Relaxed structures: monolayer ZrNCl on Ta(110)

The learned potential PET-MAD placed the sheet on the contact. DFT then relaxed the sheet and the contact's outer planes.

The sheet on a slab of the contact (Cl12N12Ta36Zr12), relaxed in r2SCAN+rVV10:
72
Lattice="-7.2073 0 0 1.8018 -9.3626 0 0 0 30.0822" pbc="T T F"
Ta -3.103 -8.842 7.003
Ta 1.501 -7.802 7.003
Ta -1.101 -6.762 7.003
Ta -3.704 -5.722 7.003
Ta 0.901 -4.681 7.003
Ta -1.702 -3.641 7.003
Ta -4.304 -2.601 7.003
Ta 0.3 -1.56 7.003
Ta -2.302 -0.52 7.003
Ta -0.801 -8.322 9.289
Ta -3.403 -7.282 9.289
Ta 1.201 -6.242 9.289
Ta -1.401 -5.201 9.289
Ta -4.004 -4.161 9.289
Ta 0.601 -3.121 9.289
Ta -2.002 -2.081 9.289
Ta -4.605 -1.04 9.289
Ta 0 0 9.289
Ta -3.103 -8.842 11.643
Ta 1.501 -7.802 11.643
Ta -1.101 -6.762 11.643
Ta -3.704 -5.722 11.643
Ta 0.901 -4.681 11.643
Ta -1.702 -3.641 11.643
Ta -4.304 -2.601 11.643
Ta 0.3 -1.56 11.643
Ta -2.302 -0.52 11.643
Ta 1.698 -9.337 13.883
Ta -3.454 -7.285 13.876
Ta 1.196 -6.244 13.919
Ta -1.351 -5.189 13.889
Ta -6.502 -3.137 13.87
Ta -1.999 -2.018 14.05
Ta -4.6 -1.108 14.047
Ta -0.904 -8.327 14.057
Ta -3.9 -4.168 14.059
Cl -1.484 -7.876 16.742
Cl -3.355 -4.648 16.736
Cl -5.085 -7.837 16.793
Cl 0.249 -4.743 16.789
Cl -1.513 -1.645 16.765
Cl -5.097 -1.538 16.759
Zr -3.319 -8.878 18.693
Zr 0.292 -8.88 18.699
Zr -5.121 -5.762 18.692
Zr -1.5 -5.752 18.703
Zr 0.276 -2.65 18.699
Zr -3.322 -2.632 18.696
N -3.3 -6.789 19.066
N 0.289 -6.807 19.088
N -5.123 -3.677 19.074
N -1.528 -3.681 19.093
N -6.919 -0.572 19.078
N -3.312 -0.554 19.085
N -3.319 -8.876 20.828
N 0.291 -8.883 20.834
N -5.113 -5.76 20.826
N -1.508 -5.76 20.836
N -3.325 -2.637 20.836
N 0.281 -2.643 20.833
Zr -3.311 -6.799 21.27
Zr 0.293 -6.803 21.279
Zr -5.121 -3.68 21.274
Zr -1.52 -3.679 21.282
Zr -6.918 -0.561 21.274
Zr -3.317 -0.557 21.275
Cl -5.115 -7.839 23.081
Cl -1.514 -7.84 23.082
Cl -3.318 -4.722 23.083
Cl 0.292 -4.721 23.084
Cl -5.123 -1.597 23.082
Cl -1.517 -1.599 23.084

The sheet on a slab of the contact (Cl12N12Ta45Zr12), relaxed in r2SCAN+rVV10:
81
Lattice="-7.2073 0 0 1.8018 -9.3626 0 0 0 32.4642" pbc="T T F"
Ta -0.801 -8.322 7.02
Ta -3.403 -7.282 7.02
Ta 1.201 -6.242 7.02
Ta -1.401 -5.201 7.02
Ta -4.004 -4.161 7.02
Ta 0.601 -3.121 7.02
Ta -2.002 -2.081 7.02
Ta -4.605 -1.04 7.02
Ta 0 0 7.02
Ta -3.103 -8.842 9.306
Ta 1.501 -7.802 9.306
Ta -1.101 -6.762 9.306
Ta -3.704 -5.722 9.306
Ta 0.901 -4.681 9.306
Ta -1.702 -3.641 9.306
Ta -4.304 -2.601 9.306
Ta 0.3 -1.56 9.306
Ta -2.302 -0.52 9.306
Ta -0.801 -8.322 11.659
Ta -3.403 -7.282 11.659
Ta 1.201 -6.242 11.659
Ta -1.401 -5.201 11.659
Ta -4.004 -4.161 11.659
Ta 0.601 -3.121 11.659
Ta -2.002 -2.081 11.659
Ta -4.605 -1.04 11.659
Ta 0 0 11.659
Ta -3.103 -8.842 14.031
Ta 1.501 -7.802 14.031
Ta -1.101 -6.762 14.031
Ta -3.704 -5.722 14.031
Ta 0.901 -4.681 14.031
Ta -1.702 -3.641 14.031
Ta -4.304 -2.601 14.031
Ta 0.3 -1.56 14.031
Ta -2.302 -0.52 14.031
Ta 1.725 -9.327 16.286
Ta -3.443 -7.286 16.258
Ta 1.196 -6.243 16.302
Ta -1.363 -5.19 16.269
Ta -6.528 -3.148 16.272
Ta -0.891 -8.336 16.427
Ta -3.915 -4.158 16.43
Ta -1.987 -2.006 16.421
Ta -4.612 -1.119 16.42
Cl -1.48 -7.87 19.115
Cl -3.352 -4.646 19.11
Cl -1.51 -1.64 19.143
Cl -5.091 -1.536 19.136
Cl -5.08 -7.839 19.152
Cl 0.256 -4.736 19.153
Zr -3.314 -8.875 21.065
Zr 0.297 -8.876 21.072
Zr -5.114 -5.755 21.065
Zr -1.495 -5.75 21.073
Zr -3.316 -2.628 21.068
Zr 0.28 -2.645 21.072
N -3.296 -6.787 21.436
N -5.119 -3.671 21.446
N -6.916 -0.566 21.45
N 0.297 -6.801 21.457
N -1.523 -3.679 21.464
N -3.307 -0.549 21.458
N -3.315 -8.873 23.201
N 0.295 -8.876 23.206
N -5.105 -5.753 23.197
N -1.503 -5.757 23.206
N -3.319 -2.632 23.208
N 0.284 -2.638 23.205
Zr -3.306 -6.795 23.641
Zr 0.3 -6.797 23.649
Zr -5.116 -3.674 23.645
Zr -6.915 -0.557 23.645
Zr -3.312 -0.552 23.647
Zr -1.516 -3.676 23.652
Cl -5.111 -7.833 25.453
Cl -1.51 -7.836 25.453
Cl -3.311 -4.718 25.454
Cl 0.298 -4.718 25.455
Cl -5.119 -1.593 25.454
Cl -1.512 -1.593 25.456
